Relaxed structures: P63/mmc La(0001) on P63/mcm Ti5Si3(0001)

4 cells of La(0001) on 1 of Ti5Si3(0001), with [2-1-10] along [11-20]; the film is strained by −0.8% and −0.8% in the plane and +1.2% along its normal. The learned potential PET-MAD placed the film on the substrate, for up to three pairs of terminations. DFT then relaxed up to 6 Å on each side of the interface, with the rest of the substrate held and the rest of the film rigid, and the same atoms of each slab alone.

The interface (La16Si15Ti25), relaxed in r2SCAN+rVV10:
56
Lattice="7.44 0 0 -3.72 6.4432 0 0 0 35.84" pbc="T T F"
Ti 3.717 2.154 6.584
Ti -0.004 4.294 6.583
Si 2.938 0.001 7.758
Si -1.47 2.546 7.763
Si 2.251 3.902 7.76
Ti 5.593 0.002 8.003
Ti 0.925 1.598 8.002
Ti -2.797 4.849 8.002
Ti 3.72 2.147 9.081
Ti -0.001 4.296 9.08
Ti -0.928 1.607 10.382
Si 1.461 2.529 10.422
Si -2.259 3.912 10.422
Ti 2.793 4.834 10.383
Ti -1.861 6.441 10.382
Si 0.801 6.442 10.423
Ti 3.72 2.148 11.659
Ti -0.001 4.295 11.659
Si 2.918 0 12.937
Ti 5.58 0 12.937
Ti 0.93 1.611 12.937
Si -1.459 2.527 12.937
Si 2.261 3.916 12.937
Ti -2.79 4.832 12.937
Ti 3.739 2.137 14.225
Ti -0.015 4.309 14.224
Si 1.462 2.53 15.398
Ti 6.504 1.605 15.49
Si 5.18 3.898 15.519
Ti -1.868 6.436 15.482
Si 0.782 6.44 15.539
Ti 2.78 4.819 15.563
Ti 0.039 4.259 16.846
Ti 3.679 2.18 16.86
Ti 0.883 1.506 17.724
Ti 4.605 4.837 17.94
Si -0.797 6.438 18.009
Ti 1.867 6.407 17.967
Si -1.45 2.526 18.052
Si 2.203 3.836 18.235
La 4.011 1.91 20.207
La -0.329 4.464 20.215
La 0.638 1.185 20.525
La 2.905 4.967 20.938
La -1.149 2.418 23.512
La 2.491 2.536 23.62
La -2.756 5.687 23.615
La 0.756 5.871 23.643
La 0.685 1.397 26.586
La 4.405 1.397 26.586
La -1.175 4.618 26.586
La 2.545 4.618 26.586
La 2.54 0.326 29.378
La 6.26 0.326 29.378
La 0.68 3.548 29.378
La 4.4 3.548 29.378

The strained slab of P63/mmc La(0001) alone (La16), relaxed in r2SCAN+rVV10:
16
Lattice="7.44 0 0 -3.72 6.4432 0 0 0 22.4" pbc="T T F"
La 0.903 1.472 6.882
La 4.619 1.462 6.926
La -0.948 4.693 6.921
La 2.782 4.679 6.926
La -0.96 2.542 9.746
La 2.753 2.534 9.763
La -2.813 5.774 9.755
La 0.912 5.758 9.758
La 0.915 1.461 12.828
La 4.635 1.461 12.828
La -0.945 4.682 12.828
La 2.775 4.682 12.828
La 2.77 0.39 15.619
La 6.49 0.39 15.619
La 0.91 3.612 15.619
La 4.63 3.612 15.619

The interface (La16Si15Ti25), relaxed in r2SCAN+rVV10:
56
Lattice="7.44 0 0 -3.72 6.4432 0 0 0 35.84" pbc="T T F"
Ti 3.716 2.153 6.544
Si 2.938 0.02 7.697
Si 5.954 2.535 7.697
Si 2.268 3.892 7.702
Ti 5.614 0.019 7.929
Ti 0.928 1.572 7.929
Ti 4.617 4.86 7.93
Ti -0.003 4.296 8.874
Ti 3.721 2.148 9.026
Ti 1.859 0.005 10.291
Ti 6.507 1.605 10.291
Si 1.445 2.544 10.316
Si -2.24 3.919 10.316
Ti 2.797 4.831 10.292
Si 0.795 6.422 10.316
Ti 3.719 2.148 11.565
Ti -0.001 4.295 11.568
Si 2.918 0 12.841
Ti 5.58 0 12.841
Ti 0.93 1.611 12.841
Si -1.459 2.527 12.841
Si 2.261 3.916 12.841
Ti -2.79 4.832 12.841
Ti 3.718 2.15 14.117
Ti 0.004 4.292 14.117
Ti 1.862 0.006 15.42
Ti 6.511 1.607 15.406
Si 1.458 2.543 15.396
Si -2.242 3.912 15.374
Ti 2.796 4.83 15.398
Si 0.796 6.434 15.361
Ti 3.732 2.139 16.674
Ti 0.001 4.315 16.756
Ti 5.62 0.01 17.765
Ti 0.937 1.598 17.826
Ti -2.8 4.861 17.776
Si 2.942 0.002 18.044
Si -1.448 2.55 17.989
Si 2.261 3.915 17.978
Ti 3.733 2.186 19.216
La 0.025 4.281 20.111
La 5.919 1.077 20.831
La 3.634 4.583 20.838
La 1.891 0.957 21.008
La 4.566 2.658 23.55
La 0.936 2.68 23.7
La -0.786 5.648 23.683
La 2.867 5.944 23.724
La 0.786 0.3 26.799
La 4.506 0.3 26.799
La -1.074 3.522 26.799
La 2.646 3.522 26.799
La 0.781 2.451 29.591
La 4.501 2.451 29.591
La -1.079 5.673 29.591
La 2.641 5.673 29.591

The interface (La16Si15Ti25), relaxed in r2SCAN+rVV10:
56
Lattice="7.44 0 0 -3.72 6.4432 0 0 0 35.84" pbc="T T F"
Si 2.897 0.001 6.948
Si -1.446 2.507 6.95
Ti 5.627 0.003 7.049
Ti 0.911 1.574 7.045
Si 2.274 3.939 6.95
Ti -2.811 4.874 7.048
Ti 3.72 2.148 8.014
Ti -0.001 4.296 8.014
Si 4.505 0 9.433
Si 1.468 2.542 9.431
Si -2.252 3.9 9.432
Ti -0.922 1.597 9.47
Ti 2.799 4.844 9.47
Ti -1.875 6.442 9.467
Ti 3.72 2.148 10.702
Ti 0 4.295 10.702
Si 2.918 0 11.983
Ti 5.58 0 11.983
Ti 0.93 1.611 11.983
Si -1.459 2.527 11.983
Si 2.261 3.916 11.983
Ti -2.79 4.832 11.983
Ti 3.714 2.151 13.261
Ti 0.002 4.294 13.263
Si 4.514 0.005 14.509
Ti 6.506 1.606 14.524
Si 1.451 2.523 14.521
Si -2.254 3.906 14.52
Ti 2.785 4.823 14.53
Ti -1.858 6.441 14.536
Ti 3.699 2.159 15.84
Ti 0.018 4.313 15.848
Ti -2.781 4.835 16.936
Ti 5.544 0.022 16.96
Ti 0.935 1.657 17.031
Si -1.457 2.529 17.098
Si 2.886 0.021 17.195
Si 2.285 3.964 17.24
Ti 3.783 2.191 18.34
Ti -0.023 4.299 18.329
La 3.467 5.774 19.691
La 5.91 2.613 20.438
La 1.714 2.863 20.52
La -0.351 6.339 20.473
La 1.397 0.52 23.287
La 3.572 3.692 23.259
La 5.312 0.441 23.394
La -0.209 3.842 23.483
La 1.604 2.596 26.366
La 5.324 2.596 26.366
La -0.256 5.818 26.366
La 3.464 5.818 26.366
La -0.261 1.526 29.158
La 3.459 1.526 29.158
La -2.121 4.748 29.158
La 1.599 4.748 29.158
